Relaxed structures from a DFT study of an adlayer of CN on Mo(110)

They can include metastable forms and reference structures, such as a clean host or a free molecule. Learned potentials proposed many of the starting structures, and made any amorphous part.

A slab (C7Mo64N7), relaxed in rev-vdW-DF2 with the first 32 atoms held:
78
Lattice="10.9074 0 0 -3.6358 10.2836 0 0 0 22.5" pbc="T T F"
Mo 0 0 6
Mo 2.727 0 6
Mo 5.454 0 6
Mo 8.181 0 6
Mo -0.909 2.571 6
Mo 1.818 2.571 6
Mo 4.545 2.571 6
Mo 7.272 2.571 6
Mo -1.818 5.142 6
Mo 0.909 5.142 6
Mo 3.636 5.142 6
Mo 6.363 5.142 6
Mo -2.727 7.713 6
Mo 0 7.713 6
Mo 2.727 7.713 6
Mo 5.454 7.713 6
Mo 0.909 1.285 8.226
Mo 3.636 1.285 8.226
Mo 6.363 1.285 8.226
Mo 9.089 1.285 8.226
Mo 0 3.856 8.226
Mo 2.727 3.856 8.226
Mo 5.454 3.856 8.226
Mo 8.181 3.856 8.226
Mo -0.909 6.427 8.226
Mo 1.818 6.427 8.226
Mo 4.545 6.427 8.226
Mo 7.272 6.427 8.226
Mo -1.818 8.998 8.226
Mo 0.909 8.998 8.226
Mo 3.636 8.998 8.226
Mo 6.363 8.998 8.226
Mo 5.453 0 10.373
Mo 10.902 0.003 10.397
Mo 7.258 2.542 10.446
Mo 1.814 2.573 10.387
Mo 3.632 5.146 10.397
Mo 9.087 5.144 10.425
Mo 0.023 7.735 10.446
Mo 5.455 7.712 10.402
Mo 2.719 0.002 10.497
Mo 4.54 2.577 10.497
Mo 6.366 5.135 10.534
Mo -2.72 7.712 10.534
Mo 2.733 7.713 10.504
Mo 4.547 10.278 10.504
Mo -0.91 2.582 10.555
Mo 0.898 5.14 10.555
Mo 0.914 1.273 12.573
Mo 3.681 1.253 12.639
Mo 6.324 1.252 12.606
Mo 2.739 3.855 12.573
Mo 8.194 3.9 12.628
Mo -0.946 6.399 12.627
Mo 4.535 6.424 12.575
Mo 0.928 9.046 12.607
Mo 6.363 9.009 12.575
Mo 5.462 3.853 12.723
Mo -1.812 8.991 12.723
Mo 3.573 9.042 12.659
Mo 9.063 1.281 12.835
Mo 0.001 3.856 12.845
Mo 1.813 6.454 12.835
Mo 7.243 6.447 12.858
N 2.415 2.149 14.04
C 7.732 2.192 14.047
C 1.372 2.886 14.038
C 3.128 5.499 14.049
C 0.511 7.405 14.046
C 5.879 7.412 14.044
C 10.402 0.359 14.05
N 6.694 2.916 14.121
N 4.151 4.748 14.1
C 8.557 5.518 14.116
N -0.518 8.142 14.122
N 4.838 8.148 14.053
N -3.093 9.929 14.101
N -1.312 4.785 14.186

A slab (C8Mo64N8), relaxed in rev-vdW-DF2 with the first 32 atoms held:
80
Lattice="10.9074 0 0 -3.6358 10.2836 0 0 0 22.5" pbc="T T F"
Mo 0 0 6
Mo 2.727 0 6
Mo 5.454 0 6
Mo 8.181 0 6
Mo -0.909 2.571 6
Mo 1.818 2.571 6
Mo 4.545 2.571 6
Mo 7.272 2.571 6
Mo -1.818 5.142 6
Mo 0.909 5.142 6
Mo 3.636 5.142 6
Mo 6.363 5.142 6
Mo -2.727 7.713 6
Mo 0 7.713 6
Mo 2.727 7.713 6
Mo 5.454 7.713 6
Mo 0.909 1.285 8.226
Mo 3.636 1.285 8.226
Mo 6.363 1.285 8.226
Mo 9.089 1.285 8.226
Mo 0 3.856 8.226
Mo 2.727 3.856 8.226
Mo 5.454 3.856 8.226
Mo 8.181 3.856 8.226
Mo -0.909 6.427 8.226
Mo 1.818 6.427 8.226
Mo 4.545 6.427 8.226
Mo 7.272 6.427 8.226
Mo -1.818 8.998 8.226
Mo 0.909 8.998 8.226
Mo 3.636 8.998 8.226
Mo 6.363 8.998 8.226
Mo 5.449 0.002 10.398
Mo 10.904 0.003 10.399
Mo 1.822 2.568 10.399
Mo 7.275 2.567 10.398
Mo 3.632 5.144 10.398
Mo 9.085 5.144 10.398
Mo 0.004 7.709 10.398
Mo 5.458 7.71 10.398
Mo -0.905 2.577 10.53
Mo 4.549 2.577 10.53
Mo 0.904 5.135 10.529
Mo 6.358 5.135 10.529
Mo -2.723 7.719 10.529
Mo 2.732 7.719 10.529
Mo -0.914 10.277 10.529
Mo 4.54 10.277 10.53
Mo 0.909 1.285 12.597
Mo 6.363 1.285 12.598
Mo 2.726 3.855 12.597
Mo 8.18 3.855 12.597
Mo -0.91 6.426 12.596
Mo 4.544 6.426 12.596
Mo 0.909 8.998 12.596
Mo 6.362 8.998 12.596
Mo -0.001 3.855 12.742
Mo 5.453 3.856 12.743
Mo -1.818 8.997 12.742
Mo 3.636 8.999 12.742
Mo 3.635 1.285 12.816
Mo 9.09 1.285 12.816
Mo 1.817 6.427 12.816
Mo 7.271 6.426 12.816
C 4.948 0.356 14.059
C 10.402 0.357 14.059
C 2.324 2.214 14.059
C 7.777 2.213 14.06
N 1.289 2.944 14.12
N 6.743 2.945 14.12
N -1.29 4.767 14.12
N 4.164 4.768 14.12
C 3.13 5.499 14.059
C 8.583 5.498 14.059
C 0.505 7.355 14.059
C 5.958 7.354 14.059
N -0.53 8.085 14.12
N 4.924 8.086 14.12
N -3.107 9.908 14.12
N 2.346 9.909 14.12

A slab (C8Mo64N8), relaxed in rev-vdW-DF2 with the first 32 atoms held:
80
Lattice="10.9074 0 0 -3.6358 10.2836 0 0 0 22.5" pbc="T T F"
Mo 0 0 6
Mo 2.727 0 6
Mo 5.454 0 6
Mo 8.181 0 6
Mo -0.909 2.571 6
Mo 1.818 2.571 6
Mo 4.545 2.571 6
Mo 7.272 2.571 6
Mo -1.818 5.142 6
Mo 0.909 5.142 6
Mo 3.636 5.142 6
Mo 6.363 5.142 6
Mo -2.727 7.713 6
Mo 0 7.713 6
Mo 2.727 7.713 6
Mo 5.454 7.713 6
Mo 0.909 1.285 8.226
Mo 3.636 1.285 8.226
Mo 6.363 1.285 8.226
Mo 9.089 1.285 8.226
Mo 0 3.856 8.226
Mo 2.727 3.856 8.226
Mo 5.454 3.856 8.226
Mo 8.181 3.856 8.226
Mo -0.909 6.427 8.226
Mo 1.818 6.427 8.226
Mo 4.545 6.427 8.226
Mo 7.272 6.427 8.226
Mo -1.818 8.998 8.226
Mo 0.909 8.998 8.226
Mo 3.636 8.998 8.226
Mo 6.363 8.998 8.226
Mo 5.454 0 10.397
Mo 10.902 0.003 10.397
Mo 1.822 2.568 10.397
Mo 7.275 2.568 10.398
Mo -1.818 5.141 10.4
Mo 3.632 5.146 10.397
Mo 0.003 7.711 10.398
Mo 5.457 7.71 10.402
Mo -0.902 2.574 10.532
Mo 4.549 2.573 10.525
Mo 0.908 5.134 10.532
Mo 6.36 5.134 10.526
Mo -2.72 7.718 10.526
Mo 2.731 7.714 10.538
Mo -0.91 10.279 10.525
Mo 4.545 10.279 10.538
Mo 0.913 1.272 12.593
Mo 6.367 1.289 12.596
Mo 8.185 3.847 12.595
Mo 2.741 3.857 12.593
Mo -0.899 6.426 12.595
Mo 4.556 6.415 12.6
Mo 0.906 8.992 12.596
Mo 6.378 8.991 12.6
Mo 0.012 3.848 12.747
Mo 5.459 3.864 12.735
Mo -1.824 8.99 12.735
Mo 3.651 1.275 12.765
Mo 9.089 1.278 12.83
Mo 1.824 6.43 12.831
Mo 7.286 6.417 12.809
Mo 3.655 8.984 12.791
C 2.35 2.194 14.04
N 4.949 0.357 14.106
C 10.413 0.352 14.061
C 7.778 2.214 14.069
N 1.315 2.926 14.102
N 6.736 2.937 14.115
N -1.277 4.759 14.115
N 4.171 4.758 14.13
C 3.138 5.49 14.061
C 8.597 5.49 14.056
C 5.985 7.337 14.059
C 0.505 7.354 14.069
N -0.523 8.095 14.115
N 4.951 8.068 14.125
N -3.095 9.907 14.13
C 2.347 9.909 14.051

A slab (C8Mo64N8), relaxed in rev-vdW-DF2 with the first 32 atoms held:
80
Lattice="10.9074 0 0 -3.6358 10.2836 0 0 0 22.5" pbc="T T F"
Mo 0 0 6
Mo 2.727 0 6
Mo 5.454 0 6
Mo 8.181 0 6
Mo -0.909 2.571 6
Mo 1.818 2.571 6
Mo 4.545 2.571 6
Mo 7.272 2.571 6
Mo -1.818 5.142 6
Mo 0.909 5.142 6
Mo 3.636 5.142 6
Mo 6.363 5.142 6
Mo -2.727 7.713 6
Mo 0 7.713 6
Mo 2.727 7.713 6
Mo 5.454 7.713 6
Mo 0.909 1.285 8.226
Mo 3.636 1.285 8.226
Mo 6.363 1.285 8.226
Mo 9.089 1.285 8.226
Mo 0 3.856 8.226
Mo 2.727 3.856 8.226
Mo 5.454 3.856 8.226
Mo 8.181 3.856 8.226
Mo -0.909 6.427 8.226
Mo 1.818 6.427 8.226
Mo 4.545 6.427 8.226
Mo 7.272 6.427 8.226
Mo -1.818 8.998 8.226
Mo 0.909 8.998 8.226
Mo 3.636 8.998 8.226
Mo 6.363 8.998 8.226
Mo 5.455 0 10.398
Mo 10.902 0.003 10.396
Mo 1.823 2.568 10.396
Mo 7.271 2.571 10.398
Mo -1.817 5.141 10.399
Mo 3.632 5.146 10.401
Mo -0.001 7.713 10.399
Mo 5.458 7.708 10.401
Mo -0.907 2.573 10.528
Mo 4.544 2.572 10.531
Mo 0.905 5.135 10.528
Mo 6.361 5.138 10.535
Mo -2.724 7.719 10.528
Mo 2.729 7.717 10.535
Mo -0.912 10.281 10.528
Mo 4.546 10.282 10.531
Mo 0.909 1.285 12.589
Mo 6.362 1.285 12.59
Mo 2.724 3.862 12.596
Mo 8.186 3.851 12.598
Mo -0.909 6.427 12.592
Mo 4.545 6.427 12.603
Mo 0.904 9.004 12.598
Mo 6.365 8.991 12.596
Mo 0.017 3.856 12.739
Mo -1.836 8.998 12.739
Mo 3.656 1.284 12.779
Mo 9.069 1.286 12.779
Mo 5.438 3.872 12.785
Mo 1.81 6.44 12.82
Mo 7.28 6.414 12.82
Mo 3.651 8.982 12.785
C 10.385 0.371 14.04
C 2.34 2.199 14.041
C 6.739 2.94 14.048
C 2.35 9.914 14.049
N 4.945 0.352 14.118
N 7.78 2.219 14.118
N 1.303 2.929 14.113
N -1.282 4.751 14.109
N 4.144 4.777 14.134
C 3.113 5.509 14.06
C 8.598 5.493 14.064
C 5.977 7.345 14.06
C 0.491 7.362 14.064
N -0.536 8.103 14.109
N 4.945 8.078 14.134
N -3.122 9.925 14.113

A slab (C8Mo64N8), relaxed in rev-vdW-DF2 with the first 32 atoms held:
80
Lattice="10.9074 0 0 -3.6358 10.2836 0 0 0 22.5" pbc="T T F"
Mo 0 0 6
Mo 2.727 0 6
Mo 5.454 0 6
Mo 8.181 0 6
Mo -0.909 2.571 6
Mo 1.818 2.571 6
Mo 4.545 2.571 6
Mo 7.272 2.571 6
Mo -1.818 5.142 6
Mo 0.909 5.142 6
Mo 3.636 5.142 6
Mo 6.363 5.142 6
Mo -2.727 7.713 6
Mo 0 7.713 6
Mo 2.727 7.713 6
Mo 5.454 7.713 6
Mo 0.909 1.285 8.226
Mo 3.636 1.285 8.226
Mo 6.363 1.285 8.226
Mo 9.089 1.285 8.226
Mo 0 3.856 8.226
Mo 2.727 3.856 8.226
Mo 5.454 3.856 8.226
Mo 8.181 3.856 8.226
Mo -0.909 6.427 8.226
Mo 1.818 6.427 8.226
Mo 4.545 6.427 8.226
Mo 7.272 6.427 8.226
Mo -1.818 8.998 8.226
Mo 0.909 8.998 8.226
Mo 3.636 8.998 8.226
Mo 6.363 8.998 8.226
Mo 5.454 0.001 10.397
Mo 10.906 -0.001 10.399
Mo 1.822 2.568 10.396
Mo 7.275 2.568 10.401
Mo 3.636 5.143 10.397
Mo 9.088 5.141 10.399
Mo 0.004 7.71 10.396
Mo 5.457 7.71 10.401
Mo -0.9 2.573 10.528
Mo 4.549 2.568 10.532
Mo 0.911 5.135 10.527
Mo 6.365 5.135 10.534
Mo -2.718 7.715 10.528
Mo 2.731 7.71 10.532
Mo -0.907 10.277 10.527
Mo 4.547 10.277 10.534
Mo 0.923 1.271 12.591
Mo 6.379 1.278 12.598
Mo 2.74 3.849 12.59
Mo 8.2 3.839 12.598
Mo -0.895 6.413 12.591
Mo 4.561 6.42 12.598
Mo 0.922 8.991 12.59
Mo 6.383 8.981 12.598
Mo 0.006 3.839 12.739
Mo -1.812 8.981 12.739
Mo 3.657 1.278 12.777
Mo 9.103 1.268 12.821
Mo 5.478 3.849 12.784
Mo 1.839 6.419 12.777
Mo 7.285 6.41 12.82
Mo 3.66 8.991 12.783
C 2.35 2.192 14.049
C 0.532 7.334 14.049
N 4.955 0.348 14.106
C 10.425 0.342 14.057
C 7.805 2.195 14.069
N 1.321 2.934 14.098
N 6.764 2.916 14.12
N -1.265 4.755 14.125
C 4.172 4.758 14.058
N 3.137 5.49 14.105
C 8.607 5.484 14.057
C 5.987 7.337 14.069
N -0.497 8.076 14.098
N 4.946 8.058 14.12
N -3.083 9.897 14.125
C 2.354 9.9 14.058

A slab (C9Mo64N9), relaxed in rev-vdW-DF2 with the first 32 atoms held:
82
Lattice="10.9074 0 0 -3.6358 10.2836 0 0 0 22.5" pbc="T T F"
Mo 0 0 6
Mo 2.727 0 6
Mo 5.454 0 6
Mo 8.181 0 6
Mo -0.909 2.571 6
Mo 1.818 2.571 6
Mo 4.545 2.571 6
Mo 7.272 2.571 6
Mo -1.818 5.142 6
Mo 0.909 5.142 6
Mo 3.636 5.142 6
Mo 6.363 5.142 6
Mo -2.727 7.713 6
Mo 0 7.713 6
Mo 2.727 7.713 6
Mo 5.454 7.713 6
Mo 0.909 1.285 8.226
Mo 3.636 1.285 8.226
Mo 6.363 1.285 8.226
Mo 9.089 1.285 8.226
Mo 0 3.856 8.226
Mo 2.727 3.856 8.226
Mo 5.454 3.856 8.226
Mo 8.181 3.856 8.226
Mo -0.909 6.427 8.226
Mo 1.818 6.427 8.226
Mo 4.545 6.427 8.226
Mo 7.272 6.427 8.226
Mo -1.818 8.998 8.226
Mo 0.909 8.998 8.226
Mo 3.636 8.998 8.226
Mo 6.363 8.998 8.226
Mo 0.005 0.005 10.403
Mo 5.441 0.009 10.409
Mo 1.83 2.562 10.409
Mo 7.259 2.565 10.414
Mo 3.635 5.128 10.414
Mo 9.08 5.15 10.377
Mo 0.003 7.719 10.403
Mo 5.464 7.707 10.377
Mo -0.905 2.575 10.522
Mo 0.9 5.139 10.52
Mo 6.358 5.135 10.524
Mo -2.722 7.719 10.512
Mo 2.729 7.718 10.522
Mo -0.917 10.273 10.507
Mo 4.545 10.274 10.52
Mo 4.54 2.564 10.583
Mo 6.365 1.21 12.637
Mo 1.005 1.343 12.596
Mo 2.655 3.833 12.637
Mo 8.167 3.86 12.582
Mo -0.941 6.427 12.579
Mo 4.553 6.415 12.582
Mo 6.373 8.968 12.579
Mo 0.931 9.108 12.596
Mo -0.049 3.896 12.71
Mo -1.783 9.048 12.713
Mo 3.689 8.965 12.71
Mo 9.116 1.28 12.763
Mo 5.419 3.807 12.79
Mo 7.269 6.424 12.788
Mo 1.804 6.451 12.763
Mo 3.74 1.432 13.427
C 10.425 0.368 14
C 7.823 2.197 14.037
C 3.1 5.537 14.037
C 0.508 7.381 14
N 6.806 2.945 14.079
N -1.315 4.788 14.147
N 4.144 4.828 14.079
C 8.563 5.511 14.06
C 5.977 7.339 14.06
N -0.533 8.089 14.084
N 4.953 8.069 14.147
N -3.103 9.907 14.084
C 5.084 0.186 14.198
C 2.116 2.284 14.198
N 1.117 3.053 14.177
N 2.506 9.784 14.177
C 4.358 2.307 15.241
N 4.637 2.702 16.308

A slab (C9Mo64N9), relaxed in rev-vdW-DF2 with the first 32 atoms held:
82
Lattice="10.9074 0 0 -3.6358 10.2836 0 0 0 22.5" pbc="T T F"
Mo 0 0 6
Mo 2.727 0 6
Mo 5.454 0 6
Mo 8.181 0 6
Mo -0.909 2.571 6
Mo 1.818 2.571 6
Mo 4.545 2.571 6
Mo 7.272 2.571 6
Mo -1.818 5.142 6
Mo 0.909 5.142 6
Mo 3.636 5.142 6
Mo 6.363 5.142 6
Mo -2.727 7.713 6
Mo 0 7.713 6
Mo 2.727 7.713 6
Mo 5.454 7.713 6
Mo 0.909 1.285 8.226
Mo 3.636 1.285 8.226
Mo 6.363 1.285 8.226
Mo 9.089 1.285 8.226
Mo 0 3.856 8.226
Mo 2.727 3.856 8.226
Mo 5.454 3.856 8.226
Mo 8.181 3.856 8.226
Mo -0.909 6.427 8.226
Mo 1.818 6.427 8.226
Mo 4.545 6.427 8.226
Mo 7.272 6.427 8.226
Mo -1.818 8.998 8.226
Mo 0.909 8.998 8.226
Mo 3.636 8.998 8.226
Mo 6.363 8.998 8.226
Mo 0.012 0.007 10.41
Mo 5.441 0.009 10.406
Mo 1.833 2.563 10.407
Mo 7.261 2.57 10.401
Mo 3.634 5.136 10.407
Mo 9.079 5.145 10.378
Mo -0.002 7.727 10.413
Mo 5.463 7.704 10.377
Mo 8.179 0.001 10.52
Mo -0.91 2.579 10.519
Mo 4.551 2.579 10.511
Mo 0.904 5.138 10.517
Mo 6.359 5.14 10.521
Mo -2.725 7.721 10.528
Mo 2.735 7.717 10.516
Mo 2.727 0.006 10.584
Mo 6.277 1.225 12.594
Mo 0.9 1.362 12.631
Mo 2.688 3.759 12.596
Mo 8.174 3.888 12.577
Mo -0.926 6.436 12.581
Mo 4.566 6.438 12.583
Mo 0.972 9.03 12.634
Mo 6.365 8.995 12.578
Mo 9.057 1.301 12.724
Mo -0.043 3.897 12.707
Mo 3.679 8.956 12.704
Mo 5.4 3.817 12.757
Mo 1.82 6.417 12.756
Mo 7.268 6.425 12.802
Mo -1.794 9.049 12.789
Mo 3.543 1.159 13.41
C 10.337 0.387 14.022
N 7.762 2.204 14.05
C 6.732 2.93 14.012
C 3.104 5.494 14.003
C 0.525 7.326 14.032
N -1.32 4.775 14.144
N 4.143 4.786 14.091
C 8.567 5.512 14.071
C 5.974 7.354 14.061
N -0.521 8.032 14.076
N -3.185 9.926 14.065
C 5.151 0.29 14.198
C 2.184 2.385 14.191
N 1.125 3.069 14.189
N 4.946 8.079 14.154
N 2.522 9.817 14.174
C 2.91 0.275 15.218
N -1.005 10.167 16.286

A slab (C9Mo64N9), relaxed in rev-vdW-DF2 with the first 32 atoms held:
82
Lattice="10.9074 0 0 -3.6358 10.2836 0 0 0 22.5" pbc="T T F"
Mo 0 0 6
Mo 2.727 0 6
Mo 5.454 0 6
Mo 8.181 0 6
Mo -0.909 2.571 6
Mo 1.818 2.571 6
Mo 4.545 2.571 6
Mo 7.272 2.571 6
Mo -1.818 5.142 6
Mo 0.909 5.142 6
Mo 3.636 5.142 6
Mo 6.363 5.142 6
Mo -2.727 7.713 6
Mo 0 7.713 6
Mo 2.727 7.713 6
Mo 5.454 7.713 6
Mo 0.909 1.285 8.226
Mo 3.636 1.285 8.226
Mo 6.363 1.285 8.226
Mo 9.089 1.285 8.226
Mo 0 3.856 8.226
Mo 2.727 3.856 8.226
Mo 5.454 3.856 8.226
Mo 8.181 3.856 8.226
Mo -0.909 6.427 8.226
Mo 1.818 6.427 8.226
Mo 4.545 6.427 8.226
Mo 7.272 6.427 8.226
Mo -1.818 8.998 8.226
Mo 0.909 8.998 8.226
Mo 3.636 8.998 8.226
Mo 6.363 8.998 8.226
Mo 0.005 0.007 10.403
Mo 5.44 0.006 10.403
Mo 1.833 2.563 10.408
Mo 7.254 2.567 10.412
Mo 3.634 5.128 10.416
Mo 9.079 5.147 10.379
Mo -0.002 7.719 10.405
Mo 5.465 7.706 10.375
Mo -0.905 2.573 10.519
Mo 0.898 5.14 10.518
Mo 6.359 5.138 10.53
Mo -2.727 7.72 10.516
Mo 2.727 7.719 10.517
Mo -0.92 10.272 10.507
Mo 4.546 10.28 10.519
Mo 4.537 2.557 10.591
Mo 6.367 1.2 12.633
Mo 0.996 1.349 12.593
Mo 2.649 3.839 12.64
Mo 8.177 3.865 12.584
Mo -0.947 6.431 12.578
Mo 4.545 6.428 12.584
Mo 6.361 8.972 12.575
Mo 0.924 9.117 12.594
Mo 9.099 1.298 12.728
Mo -0.038 3.905 12.706
Mo 3.685 8.957 12.704
Mo -1.793 9.054 12.718
Mo 5.411 3.825 12.819
Mo 7.263 6.419 12.802
Mo 1.797 6.46 12.758
Mo 3.739 1.438 13.436
C 10.399 0.387 13.985
C 6.772 2.925 14.027
C 3.085 5.554 14.038
C 0.5 7.388 13.998
N 7.806 2.202 14.082
N -1.316 4.782 14.143
N 4.128 4.844 14.087
C 8.566 5.512 14.07
C 5.973 7.351 14.062
N -0.542 8.094 14.083
N -3.126 9.926 14.068
C 5.079 0.186 14.203
C 2.111 2.288 14.2
N 1.107 3.05 14.186
N 4.95 8.081 14.156
N 2.51 9.796 14.166
C 4.372 2.303 15.252
N 4.675 2.699 16.312
